Relaxed structures from a DFT study of a vacancy of O in Al2O3 (C2/m)

They can include metastable forms and reference structures, such as a clean host or a free molecule. Learned potentials proposed many of the starting structures, and made any amorphous part.

A periodic cell (Al76O113, charge -1, net moment 1 μB), relaxed in DD-r2SCAN (33.2% exact exchange):
189
Lattice="1.3586 11.5454 -5.41 -10.3475 5.7727 -5.41 3.1359 7.2159 10.82" pbc="T T T"
Al -8.331 14.431 -9.218
Al -8.337 17.318 -9.217
O -7.948 11.549 -7.523
O -7.941 14.433 -7.522
O -7.941 17.319 -7.522
Al -5.146 12.904 -7.01
Al -5.148 15.838 -7.013
O -4.236 11.443 -6.73
O -4.23 14.383 -6.724
Al -8.238 10.102 -6.39
Al -8.248 12.985 -6.393
Al -2.403 14.413 -6.396
Al -8.247 15.874 -6.395
O -0.577 11.552 -5.764
O -6.434 12.986 -5.773
O -6.431 15.869 -5.773
O -6.432 18.758 -5.773
O -6.46 10.143 -5.727
O -8.419 8.657 -5.04
O -2.533 10.134 -5.019
O -8.426 11.562 -5.041
O -2.56 12.988 -5.046
O -8.409 14.434 -5.045
O -2.557 15.87 -5.049
Al -6.593 5.778 -4.43
Al -6.601 8.654 -4.438
Al -0.742 10.102 -4.417
Al -6.596 11.532 -4.428
Al -0.74 12.984 -4.427
Al -6.591 14.422 -4.428
Al -6.589 17.313 -4.425
Al -6.593 20.203 -4.422
O -4.761 8.655 -4.129
O 1.083 10.099 -4.088
O -4.771 11.55 -4.084
O 1.084 12.991 -4.088
O -4.768 14.432 -4.095
O -4.765 17.316 -4.1
Al -3.837 7.207 -3.824
Al -3.84 10.104 -3.823
Al -3.838 12.987 -3.81
Al -3.837 15.873 -3.811
O -6.905 4.323 -3.295
O -6.911 7.214 -3.281
O -1.049 8.658 -3.285
O -6.912 10.093 -3.281
O -1.043 11.552 -3.285
O -6.909 12.986 -3.295
O -1.054 14.433 -3.298
O -6.905 15.871 -3.296
O -6.895 18.754 -3.3
O -6.898 21.648 -3.301
O -3.448 4.315 -2.112
O -3.453 7.211 -2.12
O -3.451 10.097 -2.12
O -3.441 12.986 -2.117
O -3.445 15.875 -2.119
O -3.445 18.764 -2.121
Al -0.649 5.772 -1.591
Al -6.506 7.2 -1.597
Al -0.656 8.662 -1.594
Al -6.508 10.093 -1.597
Al -0.652 11.552 -1.594
Al -6.509 12.984 -1.603
Al -0.655 14.441 -1.603
Al -6.508 15.872 -1.601
Al -0.655 17.334 -1.603
Al -6.518 18.758 -1.6
Al -6.529 21.644 -1.599
O 0.272 4.33 -1.296
O -5.583 5.749 -1.31
O 0.271 7.221 -1.304
O -5.579 8.648 -1.309
O 0.274 10.105 -1.306
O -5.581 11.54 -1.312
O 0.277 12.997 -1.313
O -5.578 14.428 -1.319
O 0.274 15.886 -1.315
O -5.579 17.317 -1.321
O -5.589 20.204 -1.318
Al -3.757 5.764 -0.992
Al -3.755 8.656 -0.992
Al -3.754 11.545 -0.989
Al 2.1 12.992 -0.986
Al -3.748 14.431 -0.986
Al -3.75 17.319 -0.988
Al -3.761 20.204 -0.987
O -1.939 2.884 -0.365
O -1.943 5.772 -0.364
O -1.943 8.658 -0.362
O -7.792 10.103 -0.363
O -1.938 11.541 -0.364
O -7.792 12.991 -0.367
O -1.938 14.432 -0.38
O -1.939 17.323 -0.383
O -3.919 18.769 0.349
O -3.916 7.214 0.361
O -3.915 10.102 0.363
O 1.944 11.541 0.365
O -3.915 12.983 0.354
O 1.942 14.432 0.362
O -3.916 15.874 0.357
O -3.917 21.644 0.362
Al -2.101 4.328 0.984
Al -2.103 7.221 0.988
Al -2.1 10.111 0.994
Al -7.949 11.548 0.987
Al -2.09 12.993 0.991
Al -2.104 15.876 1.01
Al -2.09 18.764 0.982
O -0.279 4.332 1.322
O -0.28 7.221 1.318
O -6.125 8.66 1.309
O -0.271 10.103 1.314
O -6.124 11.547 1.309
O -0.258 12.982 1.301
O -6.12 14.43 1.305
O -0.263 15.873 1.322
O -6.118 17.317 1.309
O -0.259 18.763 1.298
O -6.122 20.202 1.317
Al 0.656 2.888 1.604
Al 0.65 5.777 1.603
Al -5.198 7.216 1.597
Al 0.658 8.66 1.601
Al -5.197 10.104 1.601
Al 0.663 11.544 1.605
Al -5.188 12.989 1.599
Al 0.663 14.426 1.607
Al -5.191 15.873 1.603
Al 0.661 17.32 1.606
Al -5.187 18.759 1.599
O -2.413 5.775 2.111
O -2.414 8.667 2.116
O -2.407 11.551 2.116
O -2.388 14.406 2.085
O -2.398 17.351 2.075
O -2.406 20.201 2.112
O 1.049 2.891 3.299
O 1.047 5.781 3.297
O 1.046 8.67 3.297
O -4.808 10.1 3.295
O 1.048 11.553 3.301
O -4.812 12.98 3.295
O 1.134 14.408 3.281
O -4.847 15.873 3.302
O 1.116 17.328 3.283
O 1.043 20.188 3.3
Al -2.014 8.696 3.811
Al -2.011 11.631 3.814
Al -1.981 14.663 3.819
Al -2.012 17.101 3.808
O -1.088 7.239 4.088
O -1.094 10.15 4.094
O -6.949 11.538 4.096
O -1.092 13.086 4.093
O -6.94 14.422 4.104
Al 0.74 4.335 4.425
Al 0.736 7.224 4.425
Al 0.732 10.117 4.427
Al -5.118 11.545 4.427
Al 0.725 13.008 4.427
Al -5.099 14.425 4.427
Al 0.726 15.865 4.4
Al 0.72 18.733 4.425
O -3.298 8.666 5.044
O 2.557 10.101 5.046
O -3.299 11.546 5.048
O 2.564 12.972 5.057
O -3.315 14.393 5.09
O 2.551 15.872 5.059
O 0.582 5.776 5.77
O 0.582 8.665 5.773
O 0.58 11.54 5.777
O -5.288 12.971 5.777
O 0.612 14.388 5.806
Al 2.403 8.662 6.395
Al -3.455 10.102 6.396
Al 2.403 11.548 6.396
Al 2.4 14.426 6.406
O -1.628 10.096 6.725
O -1.632 12.977 6.737
Al -0.697 8.656 7.014
Al -0.701 11.539 7.012
O 2.091 7.221 7.52
O 2.092 10.101 7.528
O 2.099 12.979 7.538
Al 2.472 7.212 9.221
Al 2.491 10.098 9.224

A periodic cell (Al76O113, charge +2), relaxed in r2SCAN:
189
Lattice="1.3651 11.64 -5.4524 -10.4439 5.82 -5.4524 3.1743 7.275 10.9047" pbc="T T T"
Al -8.856 17.453 -10.396
Al -8.394 14.606 -9.258
O -8.018 11.612 -7.585
O -8.032 14.553 -7.535
Al -5.226 13.095 -7.069
Al -5.198 15.993 -7.079
O -4.286 11.641 -6.78
O -4.267 14.538 -6.78
Al -8.342 10.157 -6.443
Al -8.332 13.026 -6.447
Al -2.419 14.553 -6.448
Al -8.395 15.809 -6.251
O -6.556 16.039 -5.885
O -6.558 18.864 -5.882
O -6.512 10.162 -5.816
O -6.512 13.092 -5.811
O -0.484 11.64 -5.745
O -8.499 8.688 -5.094
O -2.586 10.202 -5.077
O -8.494 11.615 -5.086
O -2.588 13.072 -5.086
O -2.58 15.992 -5.088
O -8.5 14.493 -5.012
Al -6.677 5.813 -4.451
Al -6.666 8.711 -4.455
Al -6.63 17.461 -4.488
Al -0.8 10.154 -4.384
Al -6.666 11.61 -4.448
Al -0.8 13.12 -4.396
Al -6.644 14.502 -4.416
Al -6.643 20.423 -4.387
O -4.812 17.459 -4.151
O -4.827 8.715 -4.121
O 1.061 10.211 -4.081
O -4.828 11.626 -4.134
O 1.06 13.058 -4.085
O -4.818 14.551 -4.143
Al -3.878 7.265 -3.831
Al -3.896 10.173 -3.831
Al -3.894 13.083 -3.841
Al -3.869 16.004 -3.843
O -6.978 16.01 -3.358
O -7.013 4.371 -3.322
O -7.014 7.252 -3.318
O -1.086 8.716 -3.285
O -6.99 10.16 -3.313
O -1.116 11.639 -3.295
O -6.963 13.067 -3.313
O -1.091 14.555 -3.294
O -6.975 18.915 -3.346
O -6.937 21.882 -3.276
O -3.467 4.356 -2.132
O -3.475 7.265 -2.124
O -3.481 10.175 -2.13
O -3.484 13.094 -2.14
O -3.478 16.009 -2.137
O -3.483 18.923 -2.135
Al -0.661 2.884 -1.58
Al -0.666 5.803 -1.599
Al -6.566 7.266 -1.623
Al -0.659 8.715 -1.592
Al -6.569 10.174 -1.609
Al -0.651 11.637 -1.611
Al -6.555 13.086 -1.613
Al -0.661 14.554 -1.601
Al -6.575 16.011 -1.635
Al -0.672 17.462 -1.601
Al -6.577 18.922 -1.619
Al -6.56 21.857 -1.557
O 0.267 4.341 -1.305
O -5.635 5.809 -1.323
O 0.278 7.261 -1.303
O -5.639 8.717 -1.315
O 0.322 10.19 -1.346
O -5.63 11.626 -1.317
O 0.323 13.084 -1.344
O -5.636 14.556 -1.341
O 0.274 16.005 -1.304
O -5.639 17.466 -1.346
O -5.645 20.385 -1.323
Al -3.786 5.811 -0.993
Al -3.787 8.722 -0.995
Al -3.781 11.636 -1.005
Al -3.788 14.553 -1.007
Al -3.796 17.464 -1.002
Al -3.802 20.37 -0.99
Al 2.051 13.284 -0.789
O -1.955 5.807 -0.352
O -1.948 8.735 -0.356
O -7.869 10.178 -0.351
O -1.939 11.639 -0.369
O -7.864 13.094 -0.396
O -1.947 14.543 -0.362
O -1.965 17.465 -0.358
O -1.96 2.892 -0.343
O 1.927 11.638 0.252
O -3.937 13.094 0.348
O -3.943 7.274 0.37
O -3.943 10.187 0.367
O -3.95 15.998 0.359
O -3.957 18.923 0.357
O -3.963 21.857 0.352
O 1.953 14.606 0.454
Al -8.014 11.643 0.942
Al -2.108 4.362 1.008
Al -2.124 7.265 1.01
Al -2.116 10.183 0.999
Al -2.114 13.1 0.994
Al -2.125 16.017 1.001
Al -2.127 18.918 1
O -0.287 7.244 1.335
O -6.186 8.727 1.315
O -0.255 10.177 1.304
O -6.19 11.648 1.323
O -0.251 13.106 1.307
O -6.19 14.546 1.316
O -6.177 17.471 1.315
O -0.28 18.927 1.343
O -0.264 4.31 1.354
O -0.282 16.036 1.351
O -6.162 20.41 1.351
Al 0.682 2.841 1.647
Al 0.653 5.784 1.611
Al -5.237 7.274 1.611
Al -5.247 10.189 1.593
Al 0.66 11.64 1.611
Al -5.236 13.098 1.571
Al -5.253 16.009 1.589
Al 0.671 17.482 1.628
Al -5.244 18.932 1.609
Al 0.619 8.698 1.66
Al 0.623 14.58 1.673
O -2.434 5.809 2.143
O -2.42 8.734 2.139
O -2.405 11.644 2.13
O -2.408 14.554 2.138
O -2.455 17.464 2.136
O -2.463 20.377 2.132
O 1.065 5.828 3.315
O 1.066 8.737 3.336
O -4.88 10.193 3.308
O 1.081 11.648 3.312
O -4.805 13.09 3.265
O 1.083 14.567 3.349
O -4.878 15.984 3.306
O 1.115 17.493 3.343
O 1.107 20.345 3.338
O 1.046 2.897 3.373
Al -2.002 11.649 3.837
Al -1.998 14.556 3.845
Al -2.048 17.456 3.84
Al -2.033 8.735 3.852
O -1.097 7.278 4.138
O -1.084 10.188 4.129
O -1.064 13.101 4.13
O -1.074 16.023 4.132
O -7.048 11.766 4.224
O -7.048 14.431 4.214
Al -5.079 11.644 4.407
Al -5.082 14.535 4.404
Al 0.741 4.421 4.453
Al 0.741 7.288 4.455
Al 0.746 10.196 4.461
Al 0.767 13.101 4.476
Al 0.76 16.014 4.48
Al 0.696 18.918 4.481
O -3.334 8.744 5.089
O 2.585 10.191 5.081
O -3.304 11.639 5.078
O 2.589 13.104 5.096
O -3.304 14.547 5.078
O 2.583 16.023 5.124
O -5.306 13.092 5.706
O 0.585 5.82 5.809
O 0.586 8.75 5.812
O 0.6 11.64 5.827
O 0.598 14.555 5.836
Al 2.427 8.757 6.388
Al -3.489 10.184 6.446
Al 2.431 11.641 6.466
Al 2.437 14.546 6.47
O -1.648 10.185 6.796
O -1.655 13.09 6.783
Al -0.695 8.737 7.074
Al -0.705 11.641 7.066
O 2.05 7.285 7.466
O 2.141 10.158 7.606
O 2.122 13.09 7.597
Al 2.337 7.278 9.122

A periodic cell (Al76O113), relaxed in r2SCAN:
189
Lattice="1.3651 11.64 -5.4524 -10.4439 5.82 -5.4524 3.1743 7.275 10.9047" pbc="T T T"
Al -8.419 17.408 -9.295
O -8.03 11.643 -7.586
O -8.03 14.546 -7.586
O -8.018 17.451 -7.586
Al -5.2 13.094 -7.063
Al -5.203 16.003 -7.064
O -4.263 11.637 -6.773
O -4.261 14.55 -6.775
Al -8.331 10.191 -6.458
Al -8.322 13.094 -6.451
Al -8.328 15.997 -6.458
Al -2.421 14.549 -6.449
O -6.5 10.187 -5.818
O -0.591 11.63 -5.817
O -6.493 13.094 -5.817
O -6.496 16.002 -5.819
O -6.497 18.913 -5.818
O -8.491 8.726 -5.088
O -2.576 10.171 -5.082
O -8.487 11.639 -5.084
O -2.579 13.088 -5.085
O -8.486 14.549 -5.084
O -2.58 16.003 -5.086
Al -6.664 5.816 -4.456
Al -6.665 8.731 -4.457
Al -0.736 10.177 -4.456
Al -6.657 11.64 -4.455
Al -0.746 13.086 -4.453
Al -6.655 14.55 -4.457
Al -6.656 17.46 -4.457
Al -6.656 20.372 -4.458
O -4.823 8.735 -4.129
O 1.094 10.124 -4.133
O -4.813 11.64 -4.128
O 1.094 13.063 -4.127
O -4.812 14.551 -4.128
O -4.814 17.463 -4.131
Al -3.902 7.275 -3.836
Al -3.877 10.186 -3.841
Al -3.875 13.096 -3.839
Al -3.875 16.008 -3.839
O -6.967 4.366 -3.318
O -6.97 7.274 -3.32
O -1.031 8.703 -3.323
O -6.974 10.185 -3.319
O -1.06 11.625 -3.319
O -6.968 13.095 -3.32
O -1.062 14.542 -3.319
O -6.97 16.006 -3.321
O -6.967 18.92 -3.318
O -6.967 21.826 -3.317
O -3.467 4.367 -2.135
O -3.473 7.275 -2.136
O -3.468 10.182 -2.134
O -3.472 13.095 -2.132
O -3.475 16.009 -2.131
O -3.481 18.92 -2.134
Al -0.666 2.912 -1.612
Al -0.659 5.823 -1.604
Al -6.57 7.273 -1.612
Al -0.658 8.728 -1.604
Al -6.569 10.183 -1.613
Al -0.666 11.64 -1.609
Al -6.567 13.093 -1.613
Al -0.664 14.55 -1.61
Al -6.567 16.003 -1.615
Al -0.664 17.461 -1.61
Al -6.567 18.915 -1.612
Al -6.567 21.826 -1.611
O 0.268 4.366 -1.321
O -5.628 5.819 -1.324
O 0.276 7.276 -1.319
O -5.63 8.728 -1.324
O 0.269 10.186 -1.319
O -5.629 11.637 -1.326
O 0.272 13.094 -1.321
O -5.631 14.549 -1.325
O 0.274 16.005 -1.323
O -5.635 17.459 -1.327
O -5.642 20.371 -1.281
Al -3.788 5.819 -0.995
Al -3.789 8.73 -0.995
Al -3.789 11.641 -0.996
Al 2.114 13.088 -1
Al -3.79 14.555 -0.995
Al -3.793 17.468 -0.989
Al -3.784 20.372 -0.986
O -1.957 2.905 -0.363
O -1.957 5.82 -0.366
O -1.957 8.728 -0.365
O -7.862 10.185 -0.365
O -1.959 11.64 -0.364
O -7.859 13.099 -0.365
O -1.958 14.552 -0.365
O -1.956 17.462 -0.365
O -3.947 7.275 0.365
O -3.948 10.185 0.364
O 1.958 11.64 0.366
O -3.95 13.099 0.365
O 1.957 14.55 0.367
O -3.949 16.013 0.364
O -3.95 18.916 0.359
O -3.952 21.825 0.359
Al -2.114 4.36 1
Al -2.115 7.273 1.001
Al -2.116 10.184 0.999
Al -8.018 11.645 0.997
Al -2.119 13.096 0.997
Al -2.118 16.008 0.996
Al -2.126 18.915 1
O -0.273 4.352 1.326
O -0.273 7.269 1.326
O -6.181 8.736 1.325
O -0.274 10.182 1.327
O -6.178 11.654 1.322
O -0.276 13.093 1.326
O -6.174 14.581 1.324
O -0.274 16.004 1.325
O -6.174 17.52 1.319
O -0.275 18.915 1.325
Al 0.66 2.888 1.611
Al 0.664 5.811 1.614
Al -5.243 7.28 1.612
Al 0.665 8.726 1.613
Al -5.243 10.195 1.611
Al 0.664 11.638 1.611
Al -5.244 13.117 1.612
Al 0.662 14.549 1.611
Al -5.242 16.056 1.61
Al 0.662 17.461 1.611
Al -5.295 19.057 1.599
Al -5.295 21.682 1.599
O -2.429 5.817 2.134
O -2.429 8.729 2.134
O -2.434 11.639 2.132
O -2.432 14.551 2.131
O -2.426 17.458 2.133
O -2.425 20.37 2.136
O 1.063 2.904 3.32
O 1.066 5.818 3.322
O 1.068 8.731 3.322
O -4.848 10.185 3.318
O 1.068 11.643 3.321
O -4.845 13.097 3.321
O 1.057 14.55 3.323
O -4.844 16.012 3.319
O 1.068 17.457 3.321
O 1.069 20.369 3.32
Al -2.026 8.731 3.843
Al -2.037 11.638 3.841
Al -2.038 14.55 3.838
Al -2.035 17.462 3.84
O -1.088 7.275 4.129
O -1.089 10.188 4.129
O -7.002 11.643 4.125
O -1.099 13.095 4.127
O -7 14.553 4.128
O -1.099 16.005 4.129
Al 0.735 13.091 4.449
Al 0.735 16.008 4.449
Al 0.75 4.362 4.455
Al 0.753 7.275 4.456
Al 0.752 10.185 4.457
Al -5.161 11.637 4.462
Al -5.159 14.553 4.453
Al 0.752 18.914 4.457
O -3.318 8.731 5.087
O 2.584 10.195 5.086
O -3.326 11.64 5.087
O 2.583 13.117 5.093
O -3.327 14.551 5.087
O 2.583 15.982 5.093
O 0.594 5.822 5.821
O 0.595 8.737 5.82
O 0.597 11.654 5.822
O -5.317 13.088 5.817
O 0.568 14.55 5.82
Al 2.429 8.74 6.45
Al 2.439 11.648 6.447
Al 2.358 14.55 6.427
Al -3.493 10.185 6.453
O -1.641 10.186 6.776
O -1.647 13.091 6.775
Al -0.704 8.73 7.064
Al -0.705 11.639 7.063
O 2.112 7.284 7.583
O 2.115 10.2 7.583
O 2.144 13.123 7.581
Al 2.51 7.278 9.29

A periodic cell (Al76O113, charge -1, net moment 1 μB), relaxed in r2SCAN:
189
Lattice="1.3651 11.64 -5.4524 -10.4439 5.82 -5.4524 3.1743 7.275 10.9047" pbc="T T T"
Al -8.415 14.549 -9.291
Al -8.421 17.46 -9.291
O -8.026 11.643 -7.583
O -8.019 14.551 -7.582
O -8.019 17.461 -7.582
Al -5.197 13.012 -7.065
Al -5.199 15.969 -7.067
O -4.281 11.538 -6.782
O -4.274 14.503 -6.776
Al -8.318 10.185 -6.442
Al -8.327 13.092 -6.445
Al -2.431 14.531 -6.448
Al -8.327 16.004 -6.447
O -6.523 10.224 -5.773
O -0.589 11.647 -5.811
O -6.497 13.093 -5.818
O -6.494 15.999 -5.819
O -6.495 18.912 -5.819
O -8.497 8.728 -5.079
O -2.561 10.219 -5.058
O -8.504 11.656 -5.08
O -2.587 13.095 -5.085
O -8.487 14.552 -5.084
O -2.584 16 -5.088
Al -6.655 5.825 -4.463
Al -6.663 8.725 -4.47
Al -6.658 11.626 -4.46
Al -0.751 13.09 -4.46
Al -6.653 14.541 -4.461
Al -6.652 17.455 -4.458
Al -6.655 20.369 -4.455
Al -0.753 10.185 -4.45
O -4.806 8.726 -4.163
O 1.088 10.182 -4.121
O -4.818 11.645 -4.117
O 1.089 13.098 -4.121
O -4.814 14.55 -4.128
O -4.811 17.458 -4.133
Al -3.875 7.266 -3.854
Al -3.879 10.187 -3.852
Al -3.878 13.094 -3.84
Al -3.876 16.003 -3.842
O -6.969 4.359 -3.32
O -6.974 7.273 -3.306
O -1.061 8.729 -3.31
O -6.975 10.176 -3.306
O -1.054 11.647 -3.31
O -6.972 13.092 -3.32
O -1.065 14.552 -3.323
O -6.968 16.001 -3.321
O -6.958 18.908 -3.325
O -6.962 21.826 -3.326
O -3.481 4.35 -2.129
O -3.486 7.27 -2.137
O -3.485 10.18 -2.137
O -3.474 13.093 -2.134
O -3.478 16.004 -2.137
O -3.478 18.918 -2.139
Al -0.655 5.818 -1.602
Al -6.563 7.259 -1.61
Al -0.662 8.733 -1.606
Al -6.565 10.176 -1.608
Al -0.658 11.646 -1.606
Al -6.566 13.091 -1.615
Al -0.661 14.559 -1.616
Al -6.565 16.002 -1.613
Al -0.661 17.475 -1.616
Al -6.575 18.912 -1.612
Al -6.585 21.822 -1.611
O 0.274 4.365 -1.306
O -5.633 5.796 -1.319
O 0.272 7.279 -1.314
O -5.629 8.719 -1.319
O 0.275 10.188 -1.316
O -5.631 11.635 -1.321
O 0.278 13.103 -1.323
O -5.628 14.546 -1.328
O 0.275 16.016 -1.325
O -5.629 17.458 -1.331
O -5.639 20.369 -1.328
Al -3.792 5.811 -1.002
Al -3.789 8.727 -1.001
Al -3.789 11.639 -0.998
Al 2.117 13.098 -0.996
Al -3.782 14.55 -0.996
Al -3.784 17.461 -0.998
Al -3.795 20.369 -0.997
O -1.957 2.907 -0.369
O -1.961 5.82 -0.367
O -1.961 8.729 -0.365
O -7.861 10.186 -0.366
O -1.956 11.636 -0.367
O -7.862 13.097 -0.37
O -1.956 14.551 -0.383
O -1.958 17.465 -0.387
O -3.949 7.273 0.365
O -3.948 10.185 0.367
O 1.962 11.636 0.368
O -3.948 13.09 0.357
O 1.96 14.55 0.364
O -3.949 16.004 0.36
O -3.952 18.923 0.352
O -3.95 21.822 0.366
Al -2.118 4.363 0.993
Al -2.12 7.28 0.998
Al -2.117 10.194 1.004
Al -8.018 11.642 0.996
Al -2.107 13.1 1.002
Al -2.122 16.006 1.018
Al -2.108 18.918 0.991
O -0.28 4.367 1.331
O -0.282 7.281 1.328
O -6.178 8.731 1.318
O -0.273 10.186 1.324
O -6.176 11.642 1.319
O -0.26 13.088 1.31
O -6.172 14.548 1.315
O -0.265 16.003 1.332
O -6.17 17.458 1.319
O -0.261 18.917 1.307
O -6.174 20.368 1.327
Al 0.662 2.912 1.615
Al 0.656 5.824 1.615
Al -5.244 7.275 1.609
Al 0.663 8.732 1.614
Al -5.242 10.186 1.613
Al 0.669 11.639 1.617
Al -5.233 13.095 1.612
Al 0.669 14.544 1.618
Al -5.236 16.003 1.615
Al 0.667 17.462 1.617
Al -5.233 18.913 1.611
O -2.431 5.823 2.129
O -2.432 8.738 2.133
O -2.425 11.646 2.134
O -2.406 14.526 2.104
O -2.418 17.493 2.092
O -2.425 20.367 2.13
O 1.061 2.915 3.323
O 1.059 5.828 3.321
O 1.058 8.74 3.322
O -4.847 10.183 3.32
O 1.06 11.647 3.326
O -4.851 13.087 3.32
O 1.146 14.525 3.304
O -4.884 16.003 3.327
O 1.124 17.469 3.308
O 1.054 20.353 3.325
Al -2.027 8.766 3.842
Al -2.023 11.725 3.845
Al -1.988 14.786 3.85
Al -2.026 17.243 3.837
O -1.093 7.298 4.121
O -1.1 10.232 4.127
O -7.005 11.633 4.129
O -1.097 13.192 4.126
O -6.996 14.54 4.136
Al 0.738 15.993 4.433
Al 0.751 4.37 4.457
Al 0.747 7.283 4.458
Al 0.742 10.199 4.461
Al -5.158 11.639 4.46
Al 0.735 13.114 4.46
Al -5.139 14.543 4.46
Al 0.729 18.887 4.458
O -3.322 8.737 5.083
O 2.585 10.183 5.085
O -3.324 11.641 5.088
O 2.591 13.078 5.096
O -3.338 14.514 5.129
O 2.577 16.002 5.098
O 0.593 5.823 5.815
O 0.594 8.735 5.819
O 0.592 11.633 5.823
O -5.327 13.078 5.823
O 0.624 14.502 5.854
Al 2.431 8.733 6.447
Al -3.479 10.185 6.448
Al 2.431 11.642 6.448
Al 2.428 14.544 6.459
O -1.636 10.179 6.777
O -1.64 13.083 6.789
Al -0.698 8.726 7.068
Al -0.701 11.634 7.066
O 2.118 7.279 7.58
O 2.119 10.184 7.587
O 2.127 13.084 7.598
Al 2.505 7.271 9.294
Al 2.524 10.181 9.297
